Relaxed structures: Cmcm FeAl6(001) on Ccce AuSn4(001)

5 cells of FeAl6(001) on 3 of AuSn4(001), with [010] along [100]; the film is strained by +2.2% and −3.9% in the plane and +0.3% along its normal. The learned potential PET-MAD placed the film on the substrate, for up to three pairs of terminations. DFT then relaxed up to 6 Å on each side of the interface, with the rest of the substrate held and the rest of the film rigid, and the same atoms of each slab alone.

The interface (90 Al, 12 Au, 15 Fe and 48 Sn atoms), relaxed in r2SCAN+rVV10:
165
Lattice="6.5326 0 0 -3.2663 17.7044 0 0 0 38.4" pbc="T T F"
Sn 5.284 1.385 6.688
Sn 4.532 4.513 6.697
Sn 2.018 7.287 6.688
Sn 1.265 10.415 6.697
Sn -1.249 13.188 6.688
Sn -2.001 16.316 6.697
Au 3.271 0.008 7.91
Au 0.005 5.909 7.91
Au 3.271 11.811 7.91
Sn 1.023 1.556 8.605
Sn 2.25 4.354 8.604
Sn 4.289 7.458 8.605
Sn -1.017 10.255 8.604
Sn 1.023 13.359 8.605
Sn 2.25 16.157 8.604
Sn 4.442 1.577 9.873
Sn 5.359 4.329 9.864
Sn 1.175 7.478 9.873
Sn 2.093 10.23 9.864
Sn -2.091 13.38 9.873
Sn -1.173 16.132 9.864
Au 0 0.001 10.888
Au 3.266 5.902 10.888
Au 0 11.804 10.888
Sn 2.198 1.545 11.956
Sn 1.068 4.356 11.956
Sn -1.068 7.447 11.956
Sn 4.335 10.258 11.956
Sn 2.198 13.348 11.956
Sn 1.068 16.159 11.956
Sn 5.464 1.545 13.052
Sn 4.335 4.356 13.052
Sn 2.198 7.447 13.052
Sn 1.068 10.258 13.052
Sn -1.068 13.348 13.052
Sn -2.198 16.159 13.052
Au -0.021 5.944 14.088
Au 3.258 11.813 14.116
Au -0.053 17.702 14.106
Sn 2.089 4.216 14.967
Sn -1.163 10.212 15.039
Sn 1.085 13.306 15.14
Sn 4.308 7.387 15.212
Sn 2.131 16.05 15.183
Sn 1.298 1.492 15.548
Sn 4.892 1.274 16.209
Sn 1.059 7.479 16.257
Sn 5.653 4.393 16.354
Sn 2.159 10.346 16.397
Sn -2.383 13.661 16.64
Sn -0.751 16.271 16.608
Au 3.205 5.526 17.131
Au -0.132 11.736 17.13
Sn 4.92 8.339 18.196
Sn 2.906 16.725 18.309
Au 1.545 1.05 18.373
Sn 3.59 3.035 18.464
Sn 4.037 11.157 18.519
Sn 0.561 14.03 18.509
Sn 0.795 5.609 18.586
Al -0.001 2.946 19.3
Al 0.237 10.264 19.339
Al 0.059 17.034 19.321
Al 3.295 13.839 19.42
Al 3.405 6.442 19.513
Al 2.435 8.761 20.695
Al 5.6 0.765 20.77
Al 2.417 1.668 20.811
Al -0.692 7.867 20.82
Al -0.934 14.936 20.816
Fe -1.981 17.165 20.846
Fe 4.598 2.996 20.881
Al -0.863 5.237 20.936
Fe 1.384 6.513 20.945
Fe 4.653 10.095 20.864
Al 2.408 11.411 20.851
Al -0.817 12.344 20.924
Fe 1.319 13.641 20.945
Al 2.428 4.265 20.997
Al 2.387 15.886 21.034
Al 0.16 2.971 22.03
Al 0.156 10.091 22.091
Al 3.389 13.623 22.125
Al 0.102 17.167 22.061
Al 3.415 6.543 22.151
Al 1.041 0.697 22.993
Al 4.344 1.728 23.017
Al 1.105 7.796 23.021
Al 4.363 8.825 22.995
Al 4.328 11.318 23.01
Al 0.978 14.866 23.039
Al -2.147 15.908 23.043
Al 4.363 4.222 23.056
Al 1.061 5.282 23.051
Al 1.089 12.369 23.054
Al 2.011 2.975 23.881
Al 5.298 6.541 23.89
Al 2.024 10.069 23.884
Al -1.263 13.587 23.901
Al 2.011 17.136 23.869
Al 2.963 0.725 25.207
Al -0.297 1.7 25.208
Fe 4.052 2.992 25.209
Al -0.303 4.266 25.207
Al 2.969 5.241 25.208
Fe 0.786 6.533 25.209
Al 2.964 7.807 25.207
Al -0.297 8.781 25.208
Fe 4.052 10.074 25.209
Al -0.303 11.348 25.207
Al 2.969 12.322 25.208
Fe 0.785 13.615 25.209
Al 2.963 14.889 25.207
Al -0.297 15.863 25.208
Fe -2.481 17.156 25.209
Al 2.03 2.963 26.54
Al 5.296 6.504 26.54
Al 2.03 10.045 26.54
Al -1.236 13.586 26.54
Al 2.03 17.127 26.54
Al 1.185 0.641 27.378
Al 4.23 1.688 27.392
Al 4.451 4.182 27.378
Al 0.964 5.229 27.392
Al 1.185 7.723 27.378
Al 4.23 8.77 27.392
Al 4.451 11.264 27.378
Al 0.964 12.311 27.392
Al 1.185 14.805 27.378
Al -2.303 15.852 27.392
Al 0.117 2.884 28.302
Al 3.384 6.425 28.302
Al 0.117 9.966 28.302
Al 3.384 13.507 28.302
Al 0.117 17.047 28.302
Al 5.686 0.585 29.352
Al 2.42 4.125 29.352
Al -0.847 7.666 29.352
Al 2.42 11.207 29.352
Al -0.847 14.748 29.352
Fe 4.6 2.842 29.515
Fe 1.334 6.383 29.515
Fe 4.6 9.924 29.515
Fe 1.334 13.465 29.515
Fe -1.933 17.006 29.515
Al 2.42 1.532 29.794
Al -0.846 5.073 29.794
Al 2.42 8.614 29.794
Al -0.846 12.155 29.794
Al 2.42 15.696 29.794
Al 0.104 2.791 31.026
Al 3.371 6.332 31.026
Al 0.104 9.872 31.026
Al 3.371 13.413 31.026
Al 0.104 16.954 31.026
Al 0.598 0.278 31.676
Al 3.864 3.819 31.676
Al 0.598 7.36 31.676
Al 3.864 10.9 31.676
Al 0.598 14.441 31.676
Al 4.541 1.393 31.817
Al 1.274 4.934 31.817
Al 4.541 8.475 31.817
Al 1.274 12.015 31.817
Al -1.992 15.556 31.817

The strained slab of Cmcm FeAl6(001) alone (90 Al and 15 Fe atoms), relaxed in r2SCAN+rVV10:
105
Lattice="6.5326 0 0 -3.2663 17.7044 0 0 0 25.6" pbc="T T F"
Al 0.154 2.986 6.668
Al 3.42 6.527 6.668
Al 0.154 10.068 6.669
Al 3.421 13.609 6.668
Al 0.154 17.15 6.668
Al 5.709 0.732 7.827
Al 2.427 1.678 7.842
Al 2.442 4.273 7.827
Al -0.839 5.219 7.841
Al -0.824 7.814 7.827
Al 2.428 8.76 7.842
Al 2.443 11.355 7.827
Al -0.839 12.301 7.842
Al -0.824 14.896 7.827
Al 2.427 15.842 7.842
Fe 4.633 2.97 8.04
Fe 1.367 6.511 8.04
Fe 4.633 10.052 8.04
Fe 1.367 13.593 8.04
Fe -1.899 17.134 8.04
Al 0.12 2.975 9.287
Al 3.386 6.515 9.287
Al 0.119 10.057 9.288
Al 3.386 13.598 9.287
Al 0.12 17.139 9.287
Al 1.08 0.676 10.099
Al 4.367 1.716 10.103
Al 4.347 4.217 10.099
Al 1.101 5.257 10.103
Al 1.081 7.758 10.099
Al 4.367 8.798 10.103
Al 4.346 11.299 10.099
Al 1.102 12.339 10.103
Al 1.08 14.84 10.099
Al -2.164 15.879 10.103
Al 2.046 2.958 10.97
Al 5.312 6.499 10.97
Al 2.045 10.04 10.97
Al -1.221 13.581 10.97
Al 2.046 17.122 10.97
Al 2.98 0.7 12.293
Al -0.281 1.674 12.294
Fe 4.068 2.967 12.294
Al -0.286 4.241 12.293
Al 2.986 5.215 12.294
Fe 0.802 6.508 12.294
Al 2.98 7.782 12.293
Al -0.281 8.756 12.294
Fe 4.068 10.049 12.294
Al -0.286 11.323 12.293
Al 2.986 12.297 12.294
Fe 0.802 13.59 12.294
Al 2.98 14.864 12.293
Al -0.281 15.838 12.294
Fe -2.464 17.131 12.294
Al 2.047 2.938 13.626
Al 5.313 6.479 13.626
Al 2.047 10.02 13.626
Al -1.22 13.56 13.626
Al 2.047 17.101 13.626
Al 1.201 0.616 14.464
Al 4.246 1.663 14.477
Al 4.468 4.157 14.464
Al 0.98 5.204 14.477
Al 1.201 7.697 14.464
Al 4.246 8.745 14.477
Al -2.065 11.238 14.464
Al 0.98 12.286 14.477
Al 1.201 14.779 14.464
Al -2.286 15.826 14.477
Al 0.134 2.859 15.388
Al 3.4 6.399 15.388
Al 0.134 9.94 15.388
Al 3.4 13.481 15.388
Al 0.134 17.022 15.388
Al 5.703 0.559 16.437
Al 2.436 4.1 16.437
Al -0.83 7.641 16.437
Al 2.436 11.182 16.437
Al -0.83 14.723 16.437
Fe 4.617 2.817 16.601
Fe 1.35 6.358 16.601
Fe 4.617 9.898 16.601
Fe 1.35 13.439 16.601
Fe -1.916 16.98 16.601
Al 2.437 1.507 16.88
Al -0.829 5.048 16.88
Al 2.437 8.589 16.88
Al -0.829 12.13 16.88
Al 2.437 15.67 16.88
Al 0.121 2.765 18.112
Al 3.387 6.306 18.112
Al 0.121 9.847 18.112
Al 3.387 13.388 18.112
Al 0.121 16.929 18.112
Al 0.614 0.253 18.762
Al 3.881 3.793 18.762
Al 0.614 7.334 18.762
Al 3.881 10.875 18.762
Al 0.614 14.416 18.762
Al 4.557 1.368 18.902
Al 1.291 4.908 18.902
Al 4.557 8.449 18.902
Al 1.291 11.99 18.902
Al -1.975 15.531 18.902

The interface (90 Al, 12 Au, 15 Fe and 48 Sn atoms), relaxed in r2SCAN+rVV10:
165
Lattice="6.5326 0 0 -3.2663 17.7044 0 0 0 38.4" pbc="T T F"
Sn 5.284 1.385 6.763
Sn 4.532 4.513 6.771
Sn 2.018 7.287 6.763
Sn 1.265 10.415 6.771
Sn -1.249 13.188 6.763
Sn -2.001 16.316 6.771
Au 3.271 0.008 7.984
Au 0.005 5.909 7.984
Au 3.271 11.811 7.984
Sn 1.023 1.556 8.679
Sn 2.25 4.354 8.678
Sn 4.289 7.458 8.679
Sn -1.017 10.255 8.678
Sn 1.023 13.359 8.679
Sn 2.25 16.157 8.678
Sn 4.442 1.577 9.947
Sn 5.359 4.329 9.939
Sn 1.175 7.478 9.947
Sn 2.093 10.23 9.939
Sn -2.091 13.38 9.947
Sn -1.173 16.132 9.939
Au 0 0.001 10.962
Au 3.266 5.902 10.962
Au 0 11.804 10.962
Sn 2.198 1.545 12.03
Sn 1.068 4.356 12.03
Sn -1.068 7.447 12.03
Sn 4.335 10.258 12.03
Sn 2.198 13.348 12.03
Sn 1.068 16.159 12.03
Sn 5.464 1.545 13.127
Sn 4.335 4.356 13.127
Sn 2.198 7.447 13.127
Sn 1.068 10.258 13.127
Sn -1.068 13.348 13.127
Sn -2.198 16.159 13.127
Au 3.289 11.742 14.2
Au 3.23 0.122 14.276
Au 0.023 5.891 14.284
Sn 1.195 13.439 15.054
Sn 2.127 16.206 15.124
Sn 4.36 7.491 15.239
Sn 0.974 1.552 15.314
Sn -1.032 10.223 15.252
Sn 2.051 4.283 15.447
Sn -1.96 13.424 16.139
Sn 1.271 7.669 16.286
Sn 5.023 4.52 16.371
Sn -1.058 16.215 16.354
Sn 2.37 10.437 16.587
Sn 4.348 1.492 16.675
Au 0.128 11.969 17.243
Au 3.232 17.419 17.405
Au 3.449 6.733 17.933
Sn 2.36 13.572 18.044
Sn -0.694 8.264 18.422
Sn 1.422 4.713 18.486
Sn 0.918 16.139 18.502
Sn 1.328 1.776 18.665
Sn 4.519 10.875 18.702
Al 5.323 5.424 19.12
Al 2.212 8.614 19.166
Al -2.645 15.798 19.402
Al 3.97 1.258 19.617
Al 0.596 12.167 19.756
Al 2.849 6.203 20.619
Al 6.02 2.724 20.708
Al 3.282 3.675 20.688
Al -0.628 14.358 20.715
Al 6.339 0.19 20.825
Al 0.089 7.139 20.824
Al 2.663 10.823 20.848
Al 3.114 13.414 20.753
Al -0.541 16.893 20.823
Al -0.02 9.761 20.86
Al 1.89 15.616 21.408
Al 2.046 1.552 21.597
Al -1.313 11.966 21.575
Al 5.385 5.034 21.703
Al 2.205 8.454 21.844
Al 1.104 13.383 22.796
Al 4.353 0.151 22.872
Al 1.09 3.689 22.92
Fe 3.279 5.006 22.938
Fe -0.034 15.595 22.905
Fe 0.013 1.452 22.972
Al 4.408 7.219 22.986
Fe 0.031 8.516 22.99
Al 4.396 9.808 23
Fe 3.253 12.03 22.954
Al -2.183 14.315 23.047
Al 4.38 2.74 23.052
Al 1.114 6.243 23.14
Al -2.167 16.917 23.066
Al 1.091 10.793 23.185
Al 2.072 15.618 24.144
Al 2.052 1.448 24.279
Al 5.272 4.969 24.346
Al -1.221 12.106 24.262
Al 1.959 8.541 24.459
Al 6.246 0.185 25.144
Al -0.247 2.695 25.148
Al 2.973 3.728 25.142
Al 2.914 13.327 25.122
Al -0.186 14.352 25.128
Al -0.243 16.857 25.127
Al 3.009 6.236 25.161
Al -0.3 7.261 25.173
Al -0.358 9.784 25.173
Al 3.074 10.819 25.175
Al 3.97 1.425 26.018
Al 0.704 4.966 26.018
Al 3.97 8.507 26.018
Al 0.704 12.047 26.018
Al -2.563 15.588 26.018
Fe 5.998 1.439 27.313
Al 1.645 2.724 27.303
Fe 2.731 4.98 27.313
Al 4.911 6.264 27.303
Fe -0.535 8.521 27.313
Al 1.645 9.805 27.303
Fe 2.731 12.061 27.313
Al -1.621 13.346 27.303
Fe -0.535 15.602 27.313
Al 1.645 16.887 27.303
Al 1.643 0.14 27.37
Al 4.909 3.681 27.37
Al 1.643 7.222 27.37
Al -1.623 10.763 27.37
Al 1.643 14.304 27.37
Al 3.99 1.427 28.716
Al 0.724 4.967 28.716
Al 3.99 8.508 28.716
Al 0.724 12.049 28.716
Al -2.543 15.59 28.716
Al 6.307 0.173 29.486
Al -0.192 2.668 29.483
Al 3.04 3.714 29.486
Al 3.075 6.209 29.483
Al -0.226 7.255 29.486
Al -0.192 9.75 29.483
Al 3.04 10.796 29.486
Al 3.075 13.291 29.483
Al -0.226 14.336 29.486
Al -0.192 16.832 29.483
Al 2.151 1.42 30.662
Al 5.418 4.961 30.662
Al 2.151 8.502 30.662
Al -1.115 12.042 30.662
Al 2.152 15.583 30.662
Fe -0.061 1.423 31.485
Fe 3.206 4.964 31.485
Fe -0.061 8.505 31.485
Fe 3.206 12.046 31.485
Fe -0.061 15.587 31.485
Al 4.423 0.054 31.734
Al 4.428 2.793 31.728
Al 1.157 3.595 31.734
Al 1.162 6.334 31.728
Al 4.423 7.136 31.734
Al 4.428 9.874 31.728
Al 1.157 10.677 31.734
Al 1.162 13.415 31.728
Al -2.109 14.218 31.734
Al -2.105 16.956 31.728

The strained slab of Cmcm FeAl6(001) alone (90 Al and 15 Fe atoms), relaxed in r2SCAN+rVV10:
105
Lattice="6.5326 0 0 -3.2663 17.7044 0 0 0 25.6" pbc="T T F"
Al 3.736 1.457 6.545
Al 0.874 4.688 7.049
Al -2.381 15.941 7.059
Al 4.477 8.306 7.678
Al 1.236 12.241 7.706
Al 5.886 2.735 7.849
Al 0.295 7.189 7.763
Al 3.549 13.442 7.778
Al 5.882 0.19 7.857
Al 0.009 9.87 7.903
Al 3.383 10.752 7.858
Al 3.239 3.665 7.965
Al 2.906 6.226 8.032
Al -0.331 14.387 8.018
Al -0.019 16.957 7.974
Al 1.823 1.459 8.442
Al 5.377 5.177 8.833
Al 2.124 15.468 8.845
Al 2.164 8.618 8.951
Al -1.097 12.054 8.973
Al 1.135 3.684 9.972
Al -2.113 16.938 9.952
Fe 0.037 1.455 10.084
Fe -0.002 8.533 10.142
Fe 3.26 12.075 10.142
Al 4.44 2.758 10.227
Fe 3.333 5.01 10.207
Fe 0.074 15.601 10.207
Al 4.439 0.155 10.26
Al 1.153 6.278 10.262
Al 4.347 7.243 10.324
Al 4.407 9.848 10.251
Al 1.112 10.778 10.294
Al 1.105 13.382 10.291
Al -2.12 14.346 10.292
Al 2.162 1.466 11.24
Al 5.351 4.972 11.505
Al 2.083 15.658 11.517
Al 2.003 8.53 11.585
Al -1.269 12.101 11.599
Al 6.434 0.2 12.326
Al -0.179 2.687 12.317
Al 3.003 3.71 12.341
Al -0.34 16.886 12.327
Al 3 6.218 12.393
Al -0.236 7.266 12.373
Al -0.305 9.78 12.368
Al 3.023 10.807 12.373
Al 2.966 13.324 12.364
Al -0.198 14.377 12.402
Al 3.989 1.421 13.228
Al 0.723 4.962 13.228
Al 3.989 8.502 13.228
Al 0.723 12.043 13.228
Al -2.543 15.584 13.228
Fe 6.017 1.435 14.523
Al 1.664 2.719 14.512
Fe 2.751 4.976 14.523
Al 4.931 6.26 14.512
Fe -0.516 8.517 14.523
Al 1.664 9.801 14.512
Fe 2.751 12.057 14.523
Al -1.602 13.342 14.512
Fe -0.516 15.598 14.523
Al 1.664 16.883 14.512
Al 1.662 0.136 14.579
Al 4.928 3.677 14.579
Al 1.662 7.218 14.579
Al -1.604 10.759 14.579
Al 1.662 14.3 14.579
Al 4.009 1.422 15.926
Al 0.743 4.963 15.926
Al 4.009 8.504 15.926
Al 0.743 12.045 15.926
Al -2.523 15.586 15.926
Al 6.326 0.169 16.696
Al -0.173 2.664 16.693
Al 3.06 3.71 16.696
Al 3.094 6.205 16.693
Al -0.207 7.251 16.696
Al -0.173 9.746 16.693
Al 3.059 10.792 16.696
Al 3.094 13.287 16.693
Al -0.207 14.332 16.696
Al -0.173 16.828 16.693
Al 2.171 1.416 17.872
Al 5.437 4.957 17.872
Al 2.171 8.498 17.872
Al -1.096 12.038 17.872
Al 2.171 15.579 17.872
Fe -0.041 1.419 18.695
Fe 3.225 4.96 18.695
Fe -0.041 8.501 18.695
Fe 3.225 12.042 18.695
Fe -0.041 15.582 18.695
Al 4.443 0.05 18.944
Al 4.447 2.789 18.938
Al 1.176 3.591 18.944
Al 1.181 6.33 18.938
Al 4.443 7.132 18.944
Al 4.447 9.87 18.938
Al 1.176 10.673 18.944
Al 1.181 13.411 18.938
Al -2.09 14.214 18.944
Al -2.085 16.952 18.938

The interface (90 Al, 12 Au, 15 Fe and 48 Sn atoms), relaxed in r2SCAN+rVV10:
165
Lattice="6.5326 0 0 -3.2663 17.7044 0 0 0 40.32" pbc="T T F"
Sn 5.284 1.385 7.334
Sn 4.532 4.513 7.343
Sn 2.018 7.287 7.334
Sn 1.265 10.415 7.343
Sn -1.249 13.188 7.334
Sn -2.001 16.316 7.343
Au 3.271 0.008 8.556
Au 0.005 5.909 8.556
Au 3.271 11.811 8.556
Sn 2.25 4.354 9.25
Sn -1.017 10.255 9.25
Sn 2.25 16.157 9.25
Sn 1.023 1.556 9.251
Sn 4.289 7.458 9.251
Sn 1.023 13.359 9.251
Sn 4.442 1.577 10.518
Sn 5.359 4.329 10.51
Sn 1.175 7.478 10.518
Sn 2.093 10.23 10.51
Sn -2.091 13.38 10.518
Sn -1.173 16.132 10.51
Au 0 0.001 11.534
Au 3.266 5.902 11.534
Au 0 11.804 11.534
Sn 2.198 1.545 12.602
Sn 1.068 4.356 12.602
Sn -1.068 7.447 12.602
Sn 4.335 10.258 12.602
Sn 2.198 13.348 12.602
Sn 1.068 16.159 12.602
Sn 5.464 1.545 13.698
Sn 4.335 4.356 13.698
Sn 2.198 7.447 13.698
Sn 1.068 10.258 13.698
Sn -1.068 13.348 13.698
Sn -2.198 16.159 13.698
Au -0.001 5.904 14.795
Au 0.062 17.663 14.809
Au 3.235 11.845 14.862
Sn 4.379 7.485 15.644
Sn 1.136 1.532 15.672
Sn 2.126 4.285 15.694
Sn -1.176 10.195 15.785
Sn 1.031 13.385 15.88
Sn 2.243 16.117 15.868
Sn 4.508 1.629 16.898
Sn 1.005 7.518 17.036
Sn -2.043 13.431 16.992
Sn 5.558 4.461 17.088
Sn 1.891 10.502 17.108
Sn -0.974 16.268 17.084
Au 3.254 5.962 17.639
Au 0.107 0.121 17.915
Au 0.009 12.278 18.591
Sn 2.244 1.741 18.748
Sn 4.59 10.306 18.759
Sn 2.229 13.823 18.909
Sn 1.427 4.497 18.996
Sn -1.339 7.388 18.974
Sn 1.206 16.61 19.201
Al -2.783 17.555 20.548
Al 0.337 11.037 20.818
Al 3.618 3.239 20.934
Al 3.033 7.646 20.855
Al 2.947 10.186 20.934
Al -0.328 13.597 20.856
Al 0.409 6.807 20.979
Al 3.477 14.911 20.999
Al 3.211 0.66 21.05
Al -0.389 4.312 21.057
Al -1.06 8.972 21.544
Al 2.375 12.576 21.698
Al 5.736 1.79 21.779
Al 2.401 5.33 21.789
Al -0.839 16.003 21.753
Al 4.647 6.721 22.989
Al -1.883 11.184 22.954
Fe 0.27 12.486 23.043
Al 1.366 14.725 23.044
Fe 3.595 1.853 23.132
Al 1.39 3.168 23.057
Fe 0.281 5.434 23.138
Fe 3.565 8.953 23.094
Fe 3.552 16.035 23.146
Al 1.406 0.559 23.155
Al 1.392 10.252 23.187
Al -1.885 13.769 23.201
Al 1.434 17.314 23.173
Al 4.645 4.135 23.319
Al 1.437 7.668 23.274
Al -0.884 8.964 24.296
Al 5.614 1.866 24.444
Al 2.327 12.488 24.383
Al -0.949 16.024 24.435
Al 2.324 5.42 24.455
Al 3.32 0.595 25.31
Al 3.251 3.1 25.313
Al 0.086 4.151 25.315
Al -0.041 6.665 25.291
Al 3.388 7.696 25.3
Al 3.328 10.207 25.267
Al 0.011 11.228 25.285
Al 0.049 13.734 25.277
Al 3.276 14.764 25.299
Al 3.296 17.273 25.314
Al 1.006 1.84 26.155
Al 4.272 5.381 26.155
Al 1.006 8.922 26.155
Al -2.261 12.463 26.155
Al 1.006 16.004 26.155
Al 5.21 0.579 27.488
Fe 3.026 1.871 27.489
Al 5.204 3.145 27.487
Al 1.944 4.12 27.488
Fe -0.24 5.412 27.489
Al 1.938 6.686 27.487
Al -1.323 7.66 27.488
Fe 3.026 8.953 27.489
Al -1.328 10.227 27.487
Al 1.944 11.201 27.488
Fe -0.24 12.494 27.489
Al 1.938 13.768 27.487
Al -1.323 14.742 27.488
Fe 3.026 16.035 27.489
Al -1.328 17.309 27.487
Al 1.021 1.855 28.822
Al 4.287 5.396 28.822
Al 1.021 8.937 28.822
Al -2.245 12.477 28.822
Al 1.021 16.018 28.822
Al 3.328 0.617 29.644
Al 0.062 4.157 29.644
Al 3.328 7.698 29.644
Al 0.062 11.239 29.644
Al 3.328 14.78 29.644
Al 3.275 3.125 29.661
Al 0.009 6.666 29.661
Al 3.275 10.207 29.661
Al 0.009 13.748 29.661
Al 3.275 17.289 29.661
Al 5.569 1.89 30.461
Al 2.302 5.431 30.461
Al -0.964 8.971 30.461
Al 2.302 12.512 30.461
Al -0.964 16.053 30.461
Fe 3.556 1.873 31.721
Fe 0.29 5.414 31.721
Fe 3.556 8.955 31.721
Fe 0.29 12.496 31.721
Fe 3.556 16.037 31.721
Al 1.329 0.587 31.887
Al 1.34 3.171 31.913
Al 4.595 4.128 31.887
Al 4.607 6.712 31.913
Al 1.329 7.669 31.887
Al 1.34 10.253 31.913
Al -1.937 11.21 31.887
Al -1.926 13.794 31.913
Al 1.329 14.751 31.887
Al 1.34 17.335 31.913
Al 5.586 1.887 33.087
Al 2.32 5.428 33.087
Al -0.947 8.969 33.087
Al 2.32 12.51 33.087
Al -0.947 16.051 33.087

The strained slab of Cmcm FeAl6(001) alone (90 Al and 15 Fe atoms), relaxed in r2SCAN+rVV10:
105
Lattice="6.5326 0 0 -3.2663 17.7044 0 0 0 25.6" pbc="T T F"
Al 3.523 0.366 6.629
Al 0.257 3.907 6.629
Al 3.523 7.448 6.629
Al 0.256 10.988 6.629
Al 3.523 14.529 6.629
Al 2.945 2.813 6.789
Al -0.321 6.354 6.789
Al 2.945 9.895 6.789
Al -0.321 13.435 6.789
Al 2.945 16.977 6.789
Al 5.614 1.767 7.448
Al 2.348 5.308 7.448
Al -0.918 8.849 7.448
Al 2.348 12.39 7.447
Al -0.918 15.931 7.448
Al 1.415 0.471 8.763
Al 4.681 4.012 8.763
Al 1.415 7.553 8.763
Al -1.852 11.094 8.763
Al 1.415 14.635 8.763
Fe 3.579 1.775 8.985
Fe 0.313 5.316 8.986
Fe 3.579 8.857 8.985
Fe 0.313 12.398 8.985
Fe 3.579 15.939 8.985
Al 1.407 3.081 9.054
Al 4.673 6.622 9.054
Al 1.407 10.163 9.054
Al -1.86 13.704 9.054
Al 1.407 17.245 9.054
Al 5.657 1.807 10.181
Al 2.391 5.348 10.181
Al -0.876 8.889 10.181
Al 2.391 12.429 10.181
Al -0.876 15.97 10.181
Al 3.262 0.583 11.121
Al 3.402 3.084 11.115
Al -0.005 4.124 11.121
Al 0.136 6.625 11.115
Al 3.262 7.665 11.121
Al 3.402 10.166 11.115
Al -0.005 11.205 11.121
Al 0.136 13.707 11.115
Al 3.261 14.746 11.121
Al -3.13 17.248 11.115
Al 1.017 1.846 11.977
Al 4.284 5.387 11.977
Al 1.017 8.928 11.977
Al -2.249 12.469 11.977
Al 1.017 16.01 11.977
Al 5.222 0.585 13.311
Fe 3.038 1.877 13.311
Al 5.216 3.151 13.31
Al 1.955 4.126 13.311
Fe -0.228 5.418 13.311
Al 1.95 6.692 13.31
Al -1.311 7.666 13.311
Fe 3.038 8.959 13.311
Al -1.317 10.233 13.31
Al 1.955 11.207 13.311
Fe -0.228 12.5 13.311
Al 1.95 13.774 13.31
Al -1.311 14.748 13.311
Fe 3.038 16.041 13.311
Al -1.317 17.315 13.31
Al 1.033 1.861 14.644
Al 4.299 5.401 14.644
Al 1.033 8.942 14.644
Al -2.234 12.483 14.644
Al 1.032 16.024 14.644
Al 3.34 0.622 15.466
Al 3.287 3.131 15.483
Al 0.073 4.163 15.466
Al 0.02 6.672 15.483
Al 3.34 7.704 15.466
Al 3.287 10.213 15.483
Al 0.073 11.245 15.466
Al 0.02 13.754 15.483
Al 3.34 14.786 15.466
Al 3.287 17.295 15.483
Al 5.58 1.896 16.283
Al 2.314 5.436 16.283
Al -0.953 8.977 16.283
Al 2.314 12.518 16.283
Al -0.953 16.059 16.283
Fe 3.568 1.879 17.543
Fe 0.301 5.42 17.543
Fe 3.568 8.961 17.543
Fe 0.301 12.501 17.543
Fe 3.568 16.042 17.543
Al 1.341 0.593 17.709
Al 1.352 3.177 17.735
Al 4.607 4.134 17.709
Al 4.618 6.718 17.735
Al 1.341 7.675 17.709
Al 1.352 10.259 17.735
Al -1.926 11.216 17.709
Al -1.914 13.8 17.735
Al 1.341 14.756 17.709
Al 1.352 17.341 17.735
Al 5.597 1.893 18.909
Al 2.331 5.434 18.909
Al -0.935 8.975 18.909
Al 2.331 12.516 18.909
Al -0.935 16.057 18.909
